Relaxed structures: amorphous Ge47Te37Se16

A learned potential made each cell by melting and quenching, and DFT then relaxed it at 0 K.

A cell of the glass, with its volume free (47 Ge, 16 Se and 37 Te atoms), relaxed in r2SCAN+rVV10:
100
Lattice="14.4935 0 0 0 14.4935 0 0 0 14.4935" pbc="T T T"
Ge 9.334 1.892 0.114
Te 7.001 0.538 0.211
Te 5.116 9.582 0.181
Ge 13.244 3.438 0.277
Te 0.5 11.192 0.51
Ge 2.057 14.262 0.531
Ge 5.271 6.951 0.629
Ge 9.734 12.85 1.1
Ge 3.095 5.518 1.193
Te 11.142 6.651 1.291
Ge 11.384 2.332 1.516
Te 10.844 10.323 1.603
Te 12.357 0.019 2.108
Se 7.151 7 2.145
Ge 13.012 8.466 2.114
Ge 0.384 0.737 2.293
Te 0.279 3.426 2.364
Te 3.903 13.524 2.456
Ge 2.99 10.761 2.664
Te 7.575 12.205 2.747
Ge 6.475 0.217 2.94
Te 2.169 7.504 2.892
Te 4.441 4.002 2.967
Se 8.613 2.433 3.422
Ge 10.711 3.663 3.611
Ge 5.819 5.994 3.827
Se 4.812 10.086 4.208
Ge 10.751 9.325 4.429
Ge 10.503 6.185 4.52
Ge 4.207 7.789 4.487
Ge 1.574 11.967 4.64
Se 0.585 14.304 4.603
Se 13.012 6.413 4.751
Te 10.915 12.115 4.81
Ge 3.051 0.511 4.989
Te 8.116 9.268 5.384
Se 11.757 2.305 5.455
Se 1.199 4.043 5.549
Se 14.355 10.442 5.514
Ge 8.207 12.055 5.455
Ge 8.006 2.894 5.696
Te 7.243 5.384 5.879
Ge 1.334 6.833 5.979
Te 5.863 1.538 6.203
Te 3.302 12.772 6.475
Ge 13.556 3.561 6.622
Se 3.596 7.343 6.769
Ge 12.477 11.296 6.759
Se 9.404 0.095 7.016
Ge 2.252 2.254 6.985
Ge 12.787 5.843 7.068
Te 10.229 5.872 7.301
Se 11.663 9.097 7.301
Ge 7.02 13.893 7.346
Ge 9.934 2.511 7.361
Ge 9.304 9.291 7.813
Te 14.38 1.693 8.231
Se 8.8 11.588 8.341
Te 0.164 6.985 8.571
Ge 5.333 9.122 8.62
Te 3.506 3.953 8.681
Te 12.739 12.845 8.754
Se 6.631 6.939 8.92
Ge 10.174 13.462 9.305
Te 2.643 14.411 9.533
Ge 0.857 4.544 9.793
Ge 8.644 8.009 9.952
Se 6.946 3.597 10.149
Te 12.466 3.942 10.098
Ge 4.667 12.536 10.06
Te 6.731 14.262 10.356
Ge 3.488 2.145 10.616
Ge 5.349 5.513 10.642
Te 3.474 8.564 10.587
Te 7.087 10.276 10.63
Ge 12.457 1.384 10.914
Te 0.648 11.124 10.978
Ge 5.803 1.977 11.55
Ge 9.099 4.147 11.643
Ge 10.318 11.984 11.654
Te 11.524 5.819 11.921
Te 9.872 1.488 12.028
Ge 1.634 13.491 11.982
Ge 5.526 8.883 12.189
Te 11.621 9.516 12.164
Te 1.726 5.391 12.339
Ge 2.019 2.834 12.517
Te 4.066 12.506 12.75
Te 6.761 6.65 12.807
Ge 13.374 11.339 12.949
Ge 2.382 10.221 13.041
Se 11.978 13.242 13.031
Te 14.206 1.576 13.108
Te 8.364 11.689 13.561
Ge 5.786 2.905 14.012
Ge 9.534 9.146 14.035
Ge 13.018 5.815 14.092
Te 8.412 4.306 14.325
Te 0.034 7.94 14.387
Se 3.203 2.022 14.482

A cell of the glass, with its volume free (47 Ge, 16 Se and 37 Te atoms), relaxed in r2SCAN+rVV10:
100
Lattice="14.3797 0 0 0 14.3797 0 0 0 14.3797" pbc="T T T"
Se 12.273 0.756 0.072
Ge 6.636 10.718 0.118
Ge 0.722 9.379 0.429
Ge 7.478 6.983 0.471
Ge 2.534 11.665 0.479
Ge 9.78 13.716 0.554
Ge 5.415 14.08 0.62
Ge 0.839 2.632 0.678
Se 5.93 4.986 1.019
Ge 12.859 5.442 0.969
Ge 0.036 0.079 1.206
Se 7.367 12.631 1.397
Ge 11.915 2.722 1.527
Te 5.721 8.902 1.78
Te 13.09 11.62 1.843
Se 9.449 9.601 1.951
Te 9.392 2.1 2.29
Te 0.866 4.828 2.298
Te 3.75 13.095 2.603
Te 11.631 6.797 2.947
Te 1.298 8.745 2.947
Te 6.024 1.54 3.115
Ge 9.064 4.777 3.238
Ge 10.937 10.936 3.224
Ge 6.533 4.139 3.282
Ge 3.352 1.348 3.47
Ge 0.87 11.327 3.499
Se 12.938 1.685 3.594
Ge 7.519 9.986 3.583
Te 9.549 12.941 4.175
Ge 13.903 3.776 4.334
Te 8.042 7.353 4.634
Ge 10.481 1.347 4.716
Te 4.441 4.874 4.73
Ge 12.182 5.443 5.065
Te 4.367 9.179 5.192
Te 11.615 9.534 5.391
Ge 13.747 11.133 5.532
Te 10.023 4.14 5.744
Ge 5.577 7.016 5.725
Te 1.404 6.769 5.809
Ge 4.006 0.737 5.905
Se 0.951 2.738 5.905
Se 5.948 13.576 6.038
Ge 7.889 0.882 6.127
Te 12.852 13.522 6.428
Ge 2.832 11.206 6.478
Ge 10.519 12.037 6.717
Ge 13.337 6.784 6.816
Te 2.013 13.956 7.155
Ge 1.381 4.658 7.29
Ge 8.451 7.854 7.27
Se 0.626 10.228 7.4
Se 6.983 2.875 7.495
Te 7.885 10.345 7.558
Ge 4.753 2.118 7.845
Te 6.361 6.525 8.223
Ge 11.689 1.082 8.319
Te 9.295 14.087 8.322
Ge 6.168 12.713 8.432
Ge 12.526 8.446 8.593
Te 13.568 4.917 8.703
Te 10.429 6.825 8.688
Ge 3.005 3.624 8.795
Te 4.032 11.072 8.895
Ge 14.049 12.044 9.1
Te 11.624 10.822 9.32
Se 2.166 7.927 9.472
Te 1.29 1.853 9.801
Te 10.08 3.498 9.822
Ge 6.559 9.306 9.763
Ge 2.601 13.488 9.784
Te 5.037 0.464 9.902
Ge 7.827 1.943 9.981
Ge 14.363 8.085 10.363
Te 12.596 0.227 10.71
Se 3.157 5.037 10.697
Te 7.63 11.589 11.006
Ge 8.022 7.576 11.17
Ge 10.222 12.915 11.167
Ge 8.669 5.12 11.434
Ge 2.873 9.268 11.457
Te 0.297 10.49 11.486
Te 6.402 3.802 11.552
Ge 2.007 3.331 11.88
Ge 11.063 2.158 12.185
Te 8.814 0.533 12.527
Ge 0.175 6.822 12.545
Se 9.837 8.415 12.533
Se 6.185 7.325 12.743
Te 14.037 4.131 12.87
Ge 8.687 10.404 13.077
Te 4.652 11.889 13.125
Te 1.16 13.431 13.386
Se 2.246 7.581 13.493
Se 10.657 11.732 13.527
Te 9.659 4.636 13.835
Te 3.285 2.707 14.035
Ge 7.325 3.144 14.148
Se 13.06 7.767 14.15

A cell of the glass, with its volume free (47 Ge, 16 Se and 37 Te atoms), relaxed in r2SCAN+rVV10:
100
Lattice="14.3385 0 0 0 14.3385 0 0 0 14.3385" pbc="T T T"
Ge 11.167 13.639 0.099
Se 11.56 3.788 0.152
Se 5.82 5.085 0.231
Te 1.615 14.317 0.154
Ge 13.806 1.91 0.566
Se 9.209 10.766 0.619
Te 5.042 12.63 0.567
Te 12.903 11.694 0.722
Te 13.228 7.202 0.891
Ge 3.955 8.924 1.052
Ge 9.823 2.392 1.177
Te 6.426 8.374 1.814
Te 2.893 11.207 1.754
Se 4.002 2.018 1.88
Ge 11.784 5.253 2.046
Se 9.586 6.25 2.018
Te 2.805 6.691 1.988
Se 11.219 0.633 2.077
Ge 7.649 3.073 2.308
Ge 5.267 0.103 2.511
Se 7.608 0.592 2.609
Te 0.442 3.068 2.943
Ge 0.28 7.068 3.336
Ge 6.779 10.72 3.27
Te 10.985 10.837 3.464
Te 0.747 9.648 3.761
Ge 1.569 0.647 3.881
Ge 9.712 7.3 4.162
Se 13.944 13.472 4.182
Ge 12.881 4.607 4.295
Ge 8.818 9.616 4.38
Se 4.786 4.11 4.502
Ge 8.642 3.311 4.608
Se 4.607 13.741 4.663
Te 11.129 2.539 4.951
Ge 5.711 6.4 5.125
Te 5.072 9.836 5.127
Ge 12.845 9.97 5.096
Te 12.068 7.348 5.414
Ge 7.084 13.636 5.376
Te 8.364 5.676 5.791
Se 1.678 5.731 6.083
Ge 3.215 3.84 6.205
Ge 13.817 12.183 6.176
Te 10.17 13.434 6.187
Te 1.522 1.743 6.41
Te 7.406 1.92 6.512
Ge 2.45 8.288 6.493
Te 8.821 9.482 7.024
Te 2.013 12.004 7.238
Ge 9.97 1.441 7.444
Ge 6.166 10.107 7.543
Ge 5.427 6.091 7.742
Se 6.455 12.689 7.651
Te 13.097 4.178 7.817
Te 0.092 8.488 7.824
Ge 3.242 0.165 7.865
Ge 8.832 12.201 8.335
Te 12.521 13.211 8.277
Ge 0.673 5.967 8.39
Te 4.341 3.752 8.523
Ge 10.542 5.349 8.572
Te 3.807 7.859 8.879
Te 7.561 6.39 9.38
Ge 0.505 12.547 9.406
Se 11.656 7.272 9.73
Te 8.908 0.263 10.13
Ge 12.506 2.648 10.054
Te 1.559 0.56 10.155
Ge 2.545 5.758 10.209
Ge 9.454 8.811 10.405
Se 10.423 3.989 10.765
Te 7.242 10.85 10.885
Te 6.706 4.318 11.04
Te 6.199 0.403 11.071
Te 14.212 4.384 11.348
Te 11.224 10.903 11.284
Ge 0.905 11.269 11.51
Te 3.506 11.152 11.636
Ge 9.102 12.423 11.715
Ge 11.687 5.942 11.846
Se 5.631 7.924 12.036
Te 14.101 8.988 11.956
Ge 1.795 7.36 12.155
Ge 3.33 0.156 12.296
Te 12.432 0.307 12.299
Ge 4.662 5.688 12.384
Te 3.25 2.923 12.5
Te 9.204 7.57 12.86
Ge 3.611 8.859 12.915
Ge 14.236 12.894 13.138
Se 8.892 1.931 13.307
Ge 8.143 4.792 13.403
Ge 7.303 9.483 13.55
Ge 6.86 0.533 13.732
Ge 0.902 3.665 13.693
Ge 11.248 9.71 13.786
Ge 8.805 12.997 14.098
Ge 5.299 2.641 14.267
Ge 1.182 6.119 14.254

A cell of the glass, with its volume free (47 Ge, 16 Se and 37 Te atoms), relaxed in r2SCAN+rVV10:
100
Lattice="14.3769 0 0 0 14.3769 0 0 0 14.3769" pbc="T T T"
Ge 6.004 6.293 0.508
Te 7.608 12.653 0.67
Te 4.742 8.675 0.759
Te 2.914 0.443 0.917
Te 1.598 10.595 1.042
Ge 9.764 14.148 1.067
Ge 12.405 9.378 1.563
Te 13.311 1.113 1.663
Ge 11.973 13.069 1.694
Se 11.732 4.761 2.135
Te 0.903 6.51 2.118
Ge 8.277 9.536 2.09
Ge 6.499 0.54 2.194
Ge 3.041 12.517 2.175
Ge 14.187 3.858 2.29
Te 8.934 1.636 2.7
Ge 11.623 7.171 2.663
Ge 14.067 11.423 2.78
Ge 4.769 5.592 2.909
Te 8.933 7.002 2.911
Te 10.486 10.701 2.899
Ge 5.924 9.126 3.107
Ge 2.414 8.549 3.173
Te 3.037 3.45 3.272
Ge 5.373 2.26 3.731
Te 4.89 11.502 3.702
Se 6.644 4.263 3.834
Ge 12.059 1.64 3.965
Te 1.309 13.418 3.988
Ge 11.479 4.282 4.661
Te 0.353 9.583 4.712
Se 8.21 12.772 4.804
Te 14.048 3.282 5.027
Te 12.211 13.602 5.032
Se 12.094 6.817 5.098
Te 4.043 7.125 5.091
Ge 2.382 4.933 5.515
Ge 9.687 7.506 5.642
Ge 9.603 0.194 5.847
Ge 2.007 11.506 5.791
Ge 5.21 1.553 6.106
Te 8.968 4.848 6.17
Se 6.623 9.559 6.536
Se 11.55 10.035 6.75
Ge 7.745 11.641 6.806
Se 4.316 13.801 6.768
Se 7.285 1.312 7.295
Te 3.788 3.387 7.412
Ge 13.534 5.887 7.377
Ge 0.286 12.338 7.499
Ge 13.009 14.254 7.567
Ge 1.588 1.681 7.66
Se 11.354 2.591 7.927
Te 0.691 8.211 7.952
Ge 9.808 11.069 8.014
Ge 6.411 13.476 7.967
Te 6.914 6.109 8.228
Ge 13.434 10.341 8.24
Ge 10.243 4.65 8.487
Te 3.898 10.959 8.541
Te 10.447 13.549 8.548
Se 11.653 6.558 8.795
Ge 6.919 8.764 8.848
Te 0.557 3.788 9.086
Ge 1.858 12.36 9.407
Te 3.771 6.569 9.582
Se 9.086 9.543 9.712
Ge 12.743 2.609 9.885
Te 2.599 0.504 10.008
Ge 8.43 4.958 10.156
Ge 1.64 7.737 10.44
Ge 4.84 9.227 10.416
Te 6.673 13.779 10.513
Se 12.991 0.416 10.71
Se 7.268 2.934 10.711
Te 12.826 10.286 10.743
Se 11.663 4.083 11.366
Ge 0.779 11.356 11.42
Ge 2.271 4.289 11.545
Ge 6.248 11.317 11.465
Se 2.366 9.548 11.835
Ge 0.699 0.506 11.974
Ge 9.542 6.233 12.023
Te 0.334 6.153 12.088
Te 7.286 7.617 12.571
Te 8.821 11.447 12.774
Ge 4.219 0.384 12.891
Te 10.082 0.763 12.917
Ge 8.12 2.545 12.907
Te 0.782 2.746 13.32
Te 4.577 12.134 13.354
Ge 0.734 12.737 13.534
Te 12.446 12.239 13.617
Ge 11.517 3.089 13.66
Se 9.187 4.495 13.84
Te 11.326 8.124 13.812
Te 3.831 4.987 13.904
Ge 2.178 7.095 14.131
Ge 8.896 9.113 14.053
Te 5.982 2.036 14.344

A cell of the glass, with its volume free (47 Ge, 16 Se and 37 Te atoms), relaxed in r2SCAN+rVV10:
100
Lattice="14.2858 0 0 0 14.2858 0 0 0 14.2858" pbc="T T T"
Te 8.688 5.932 0.049
Ge 4.875 12.466 0.02
Se 7.968 9.935 0.323
Te 0.552 10.775 0.4
Ge 9.794 14.135 0.41
Ge 3.707 5.513 0.643
Ge 6.836 7.847 0.638
Ge 13.577 2.957 0.695
Se 2.358 3.393 0.87
Se 3.112 14.007 0.868
Te 10.851 2.259 0.984
Ge 11.911 10.883 1.146
Ge 13.893 7.908 1.258
Te 6.33 2.336 1.362
Ge 10.337 7.493 1.591
Te 4.664 10.449 1.793
Ge 0.605 13.408 1.863
Te 12.292 5.703 2.011
Ge 6.169 13.979 2.08
Ge 9.399 9.969 2.268
Ge 2.149 10.207 2.373
Ge 3.739 2.099 2.657
Te 8.736 13.326 2.828
Te 0.266 1.924 3.101
Te 12.277 12.967 3.114
Te 6.027 7.464 3.213
Te 2.066 7.692 3.342
Ge 7.884 2.831 3.464
Se 9.055 4.873 3.462
Te 12.542 9.154 3.823
Ge 9.763 1.293 3.99
Te 1.713 12.067 4.135
Ge 7.705 9.379 4.153
Ge 12.354 1.103 4.345
Ge 13.934 4.727 4.358
Te 4.189 4.174 4.479
Te 5.205 0.127 4.677
Ge 14.13 7.345 4.949
Ge 7.542 5.929 5.08
Ge 13.351 11.466 5.087
Ge 6.148 2.545 5.236
Se 11.911 3.826 5.511
Se 6.154 10.725 5.51
Te 9.158 7.918 5.785
Ge 2.849 9.115 5.758
Ge 7.473 13.108 6.014
Te 10.171 11.683 6.224
Ge 2.939 2.402 6.508
Te 9.179 1.276 6.58
Te 4.711 7.313 6.571
Te 13.319 0.382 6.685
Te 1.094 4.332 6.823
Se 0.661 8.471 7.01
Ge 13.122 3.005 7.54
Ge 6.557 9.118 7.491
Ge 11.844 10.002 7.59
Ge 6.525 2.847 7.726
Te 2.725 11.535 7.684
Te 7.827 5.111 7.847
Ge 10.842 13.705 7.862
Te 11.79 6.161 8.116
Se 6.115 13.338 8.145
Se 4.296 3.779 8.281
Se 1.879 0.838 8.782
Ge 0.306 6.667 8.932
Ge 4.526 9.918 8.919
Te 12.904 12.018 9.194
Ge 11.131 3.685 9.275
Se 10.027 9.309 9.33
Ge 6.885 0.937 9.405
Ge 0.876 10.536 9.585
Ge 3.551 13.266 9.694
Te 3.2 7.804 9.914
Ge 3.212 2.394 9.956
Se 8.959 12.151 10.056
Ge 11.235 7.462 10.345
Te 8.428 4.23 10.612
Ge 8.761 0.036 10.929
Ge 13.995 2.21 10.918
Te 13.618 8.397 10.923
Se 5.227 11.181 10.904
Se 10.88 1.071 10.979
Ge 10.965 11.024 11.03
Te 7.265 8.375 11.119
Te 1.694 4.006 11.27
Te 5.085 1.195 11.353
Te 1.553 12.402 11.5
Te 12.33 4.3 11.708
Ge 9.101 6.605 11.702
Ge 3.286 8.54 12.438
Ge 10.132 2.868 12.516
Ge 3.506 11.052 12.635
Te 5.156 4.938 12.697
Ge 5.509 7.489 12.848
Se 7.924 0.309 13.169
Te 14.171 0.814 13.409
Ge 2.561 1.502 13.402
Te 1.639 6.856 13.607
Se 11.033 12.428 13.638
Te 11.714 8.586 13.877

A cell of the glass, with its volume free (47 Ge, 16 Se and 37 Te atoms), relaxed in r2SCAN+rVV10:
100
Lattice="14.4029 0 0 0 14.4029 0 0 0 14.4029" pbc="T T T"
Ge 11.514 0.572 0.004
Ge 3.902 3.643 0.07
Ge 11.421 4.391 0.244
Se 8.88 6.452 0.288
Ge 0.323 5.774 0.411
Te 3.125 11.892 0.782
Te 13.905 13.972 1.02
Te 9.434 11.956 1.092
Te 2.864 1.406 1.342
Te 0.297 8.335 1.251
Ge 3.672 9.327 1.541
Se 6.627 1.009 1.711
Ge 5.854 3.345 1.661
Ge 8.015 4.723 1.761
Te 2.73 5.477 1.923
Te 6.261 8.964 1.93
Ge 12.338 11.932 1.857
Te 9.875 2.922 1.977
Se 13.201 4.66 2.123
Se 11.056 8.17 2.466
Ge 4.667 14.27 2.761
Ge 14.025 1.271 3.284
Se 13.943 10.912 3.549
Ge 8.549 14.288 3.459
Ge 11.818 6.129 3.574
Ge 1.372 7.188 3.729
Se 5.169 3.79 4.016
Se 8.053 5.727 3.993
Te 3.1 9.312 4.121
Te 11.717 0.041 4.157
Ge 2.609 3.865 4.239
Ge 12.262 9.239 4.215
Ge 4.823 7.12 4.385
Te 1.39 13.828 4.396
Se 7.682 12.187 4.468
Ge 8.431 8.305 4.555
Ge 5.102 1.44 4.83
Ge 10.157 4.76 4.976
Se 13.361 7.3 5.154
Te 7.781 1.724 5.457
Ge 13.375 12.392 5.61
Te 2.767 5.966 5.941
Se 13.985 2.69 6.042
Se 6.36 8.332 6.037
Te 11.061 10.699 5.993
Ge 11.548 1.895 6.127
Ge 1.227 1 6.444
Te 9.904 7.025 6.607
Te 4.516 12.469 6.674
Ge 7.101 12.602 6.766
Te 3.562 2.143 6.91
Te 0.834 10.517 7.005
Ge 7.345 6.217 7.214
Ge 12.833 9.188 7.606
Ge 8.098 0.292 7.67
Te 10.723 14.166 7.923
Se 9.224 3.835 8.314
Te 8.12 10.875 8.549
Te 0.313 0.063 8.742
Te 4.061 9.135 8.798
Ge 3.415 11.859 9.032
Te 4.143 5.115 9.139
Te 0.516 7.132 9.204
Ge 0.785 11.755 9.411
Se 12.669 3.85 9.634
Ge 2.848 0.346 9.768
Ge 6.619 0.854 9.754
Te 7.696 7.28 9.772
Te 12.448 10.732 9.773
Ge 10.46 5.379 9.911
Ge 7.721 3.183 10.057
Ge 6.283 9.869 10.233
Ge 9.775 12.78 10.227
Ge 3.072 2.953 10.536
Ge 2.936 7.311 10.614
Ge 6.303 5.26 10.696
Ge 13.998 5.322 10.962
Te 5.116 12.34 11.083
Ge 11.387 2.187 11.187
Ge 13.812 8.751 11.229
Se 8.381 0.114 11.267
Te 9.857 9.777 11.709
Te 9.343 3.837 12.043
Te 11.943 13.554 12.063
Te 1.706 0.074 12.218
Te 5.105 2.285 12.186
Te 1.928 9.738 12.179
Te 1.572 4.265 12.367
Te 12.396 6.659 12.527
Ge 7.418 9.747 12.623
Te 5.19 6.195 12.992
Ge 4.411 10.592 13.057
Se 12.698 2.547 13.402
Ge 10.939 11.489 13.383
Ge 4.09 0.097 13.532
Ge 0.807 11.984 13.514
Te 7.073 12.006 13.863
Ge 6.964 7.781 14.115
Ge 2.524 7.835 14.225
Se 12.797 10.343 14.348
